Relaxed structures: I4/mmm Hf3Te2(001) on Fm-3m Ir(100)

5 cells of Hf3Te2(001) on 9 of Ir(100), with [120] along [011]; the film is strained by −1.2% and −1.2% in the plane and +0.9% along its normal. The learned potential PET-MAD placed the film on the substrate, for up to three pairs of terminations. DFT then relaxed up to 6 Å on each side of the interface, with the rest of the substrate held and the rest of the film rigid, and the same atoms of each slab alone.

The interface (30 Hf, 63 Ir and 20 Te atoms), relaxed in r2SCAN+rVV10:
113
Lattice="8.1302 0 0 0 8.1302 0 0 0 43.2" pbc="T T F"
Ir 0.005 2.704 7.125
Ir 2.715 2.704 7.125
Ir 5.425 2.704 7.125
Ir 0.005 5.414 7.125
Ir 2.715 5.414 7.125
Ir 5.425 5.414 7.125
Ir 0.005 8.124 7.125
Ir 2.715 8.124 7.125
Ir 5.425 8.124 7.125
Ir 1.358 1.351 8.95
Ir 4.068 1.351 8.95
Ir 6.778 1.351 8.95
Ir 1.358 4.062 8.95
Ir 4.068 4.062 8.95
Ir 6.778 4.062 8.95
Ir 1.358 6.772 8.95
Ir 4.068 6.772 8.95
Ir 6.778 6.772 8.95
Ir 0.001 2.709 10.878
Ir 2.711 2.709 10.878
Ir 5.421 2.709 10.878
Ir 0.001 5.419 10.878
Ir 2.711 5.419 10.878
Ir 5.421 5.419 10.878
Ir 0.001 8.129 10.878
Ir 2.711 8.129 10.878
Ir 5.421 8.129 10.878
Ir 1.355 1.355 12.809
Ir 4.065 1.355 12.809
Ir 6.775 1.355 12.809
Ir 1.355 4.065 12.809
Ir 4.065 4.065 12.809
Ir 6.775 4.065 12.809
Ir 1.355 6.775 12.809
Ir 4.065 6.775 12.809
Ir 6.775 6.775 12.809
Ir 2.71 0.002 14.746
Ir 5.421 0.002 14.749
Ir 0.002 2.712 14.75
Ir 2.714 2.712 14.748
Ir 5.421 2.713 14.749
Ir 0.005 5.42 14.746
Ir 2.713 5.424 14.746
Ir 5.421 5.421 14.748
Ir 0.002 8.128 14.746
Ir 1.355 1.364 16.667
Ir 4.069 1.354 16.668
Ir 6.782 1.36 16.669
Ir 1.366 4.062 16.669
Ir 4.064 4.067 16.669
Ir 6.776 4.073 16.669
Ir 1.36 6.777 16.659
Ir 4.073 6.783 16.671
Ir 6.772 6.772 16.665
Ir 0.02 0.003 18.505
Ir 5.424 2.711 18.481
Ir 0 5.435 18.514
Ir 2.702 5.422 18.531
Ir 2.709 8.115 18.521
Ir 5.397 0.009 18.557
Ir 0.009 2.686 18.557
Ir 2.718 2.742 18.557
Ir 5.456 5.429 18.56
Te 2.31 1.209 20.824
Te 0.61 4.389 20.827
Te 3.941 6.013 20.807
Te 7.115 7.714 20.847
Te 5.538 2.799 20.984
Hf 4.708 0.341 22.119
Hf 7.988 1.982 22.127
Hf 3.072 3.619 22.12
Hf 6.347 5.255 22.13
Hf 1.469 6.87 22.084
Hf 2.288 1.161 23.869
Hf 5.525 2.8 23.915
Hf 0.649 4.451 23.869
Hf 3.889 6.044 23.862
Hf 7.18 7.685 23.876
Hf 4.719 0.363 25.585
Hf 7.971 1.989 25.585
Hf 3.093 3.615 25.585
Hf 6.345 5.241 25.585
Hf 1.467 6.867 25.585
Te 2.278 1.175 26.915
Te 5.53 2.801 26.915
Te 0.652 4.427 26.915
Te 3.904 6.053 26.915
Te 7.156 7.679 26.915
Te 4.717 0.362 30.017
Te 7.969 1.988 30.017
Te 3.091 3.614 30.017
Te 6.343 5.24 30.017
Te 1.465 6.866 30.017
Hf 2.281 1.175 31.348
Hf 5.533 2.801 31.348
Hf 0.655 4.427 31.348
Hf 3.907 6.053 31.348
Hf 7.159 7.679 31.348
Hf 4.72 0.361 33.064
Hf 7.972 1.987 33.064
Hf 3.094 3.613 33.064
Hf 6.346 5.239 33.064
Hf 1.468 6.865 33.064
Hf 2.282 1.175 34.763
Hf 5.534 2.801 34.763
Hf 0.656 4.427 34.763
Hf 3.908 6.053 34.763
Hf 7.16 7.679 34.763
Te 4.721 0.361 36.098
Te 7.973 1.987 36.098
Te 3.095 3.613 36.098
Te 6.347 5.239 36.098
Te 1.469 6.865 36.098

The strained slab of I4/mmm Hf3Te2(001) alone (30 Hf and 20 Te atoms), relaxed in r2SCAN+rVV10:
50
Lattice="8.1302 0 0 0 8.1302 0 0 0 28.8" pbc="T T F"
Te 2.317 1.208 6.753
Te 5.569 2.834 6.753
Te 0.69 4.46 6.754
Te 3.942 6.087 6.753
Te 7.194 7.712 6.754
Hf 4.755 0.395 8.111
Hf 8.007 2.021 8.111
Hf 3.129 3.647 8.111
Hf 6.381 5.273 8.111
Hf 1.503 6.899 8.111
Hf 2.316 1.208 9.803
Hf 5.568 2.834 9.803
Hf 0.69 4.46 9.803
Hf 3.942 6.086 9.803
Hf 7.194 7.713 9.803
Hf 4.755 0.396 11.52
Hf 8.007 2.022 11.52
Hf 3.129 3.648 11.52
Hf 6.381 5.274 11.52
Hf 1.503 6.9 11.52
Te 2.314 1.207 12.85
Te 5.566 2.833 12.85
Te 0.688 4.459 12.85
Te 3.94 6.085 12.85
Te 7.192 7.712 12.85
Te 4.753 0.395 15.952
Te 8.005 2.021 15.952
Te 3.127 3.647 15.952
Te 6.379 5.273 15.952
Te 1.501 6.899 15.952
Hf 2.316 1.208 17.283
Hf 5.569 2.834 17.283
Hf 0.69 4.46 17.283
Hf 3.942 6.086 17.283
Hf 7.194 7.712 17.283
Hf 4.756 0.394 18.999
Hf 8.008 2.02 18.999
Hf 3.13 3.646 18.999
Hf 6.382 5.272 18.999
Hf 1.504 6.898 18.999
Hf 2.318 1.208 20.698
Hf 5.569 2.833 20.698
Hf 0.692 4.46 20.698
Hf 3.943 6.086 20.698
Hf 7.196 7.712 20.698
Te 4.757 0.394 22.033
Te 8.009 2.02 22.033
Te 3.131 3.646 22.033
Te 6.383 5.272 22.033
Te 1.505 6.898 22.033
